Relaxed structures: In0.1875Ga0.8125As/Al0.875Ga0.125As0.8125P0.1875 on GaAs(001)

Each layer is strained to the substrate's lattice, and an alloy is one quasirandom cell.

A superlattice of the two layers (Al20As43Ga24In4P5), relaxed in r2SCAN:
96
Lattice="7.9917 0 0 0 7.9917 0 0 0 34.2268" pbc="T T T"
Ga 4.009 4.041 0.678
Ga 3.998 7.943 0.69
In 0.003 0 0.776
Ga 7.98 4.001 0.756
As 2.035 4.007 2.139
As 5.958 4.006 2.16
As 2.13 7.981 2.239
As 5.867 7.982 2.239
Ga 2.071 2.019 3.595
Ga 5.926 2.014 3.602
Ga 2.058 5.973 3.615
Ga 5.936 5.978 3.621
As 0.004 2 4.892
As 0.003 5.992 4.918
As 3.997 2.011 5.128
As 3.996 5.98 5.133
In 0.002 0.007 6.542
In 0.002 3.989 6.545
Ga 3.996 0.001 6.567
Ga 3.997 3.995 6.562
As 2.087 0.002 8.092
As 5.907 0.002 8.092
As 2.102 3.994 8.071
As 5.892 3.994 8.071
Ga 2.054 2.012 9.494
Ga 5.939 2.012 9.496
Ga 2.053 5.98 9.492
Ga 5.94 5.979 9.494
As 0.002 2.087 10.825
As 0.002 5.906 10.825
As 3.995 1.997 10.99
As 3.995 5.995 10.99
Ga 0.005 3.996 12.345
In 0 0.001 12.354
Ga 3.996 0.002 12.414
Ga 3.991 3.995 12.41
As 1.983 3.994 13.821
As 6.01 3.994 13.8
As 2.074 0.003 13.897
As 5.918 0.003 13.897
Ga 2.003 2.01 15.281
Ga 5.988 2.024 15.265
Ga 2.008 5.984 15.271
Ga 5.985 5.969 15.256
As 4.004 2.011 16.698
As 7.982 1.995 16.698
As 4.003 5.981 16.692
As 7.985 6 16.673
Al 0.004 4.011 18.092
Ga 3.994 3.999 18.11
Al 4.04 7.99 18.106
Al 7.946 7.98 18.119
As 1.996 4.008 19.528
As 5.996 4.003 19.506
As 2.005 7.982 19.484
P 5.985 7.983 19.49
Al 1.999 1.982 20.904
Al 5.99 1.951 20.856
Al 2.043 6.013 20.941
Ga 5.952 6.037 20.893
As 4.011 1.983 22.295
As 7.974 1.981 22.293
P 4.011 6.013 22.297
As 7.98 6.012 22.295
Al 4.006 4.04 23.649
Al 7.98 3.997 23.685
Al 4.039 7.952 23.694
Al 7.945 7.991 23.73
As 2.005 4.003 25.087
As 5.984 4.002 25.092
As 2.004 7.985 25.08
P 5.985 7.985 25.084
Al 1.999 1.987 26.502
Al 5.988 1.951 26.456
Al 1.994 6.006 26.51
Al 5.994 6.039 26.464
As 4.01 1.965 27.896
As 7.972 1.977 27.91
As 4.01 6.025 27.895
As 7.974 6.014 27.907
Ga 4.008 3.996 29.262
Al 7.979 4.003 29.301
Al 4.037 7.989 29.364
Al 7.947 7.983 29.368
As 2.02 4.004 30.686
As 5.971 3.996 30.704
As 2.001 7.983 30.743
P 5.987 7.98 30.745
Al 2.013 2.017 32.113
Al 5.977 1.966 32.086
Al 2.058 5.974 32.146
Ga 5.938 6.011 32.119
As 4.003 1.99 33.532
As 7.983 2.087 33.472
As 7.989 5.909 33.471
P 4.004 5.998 33.527
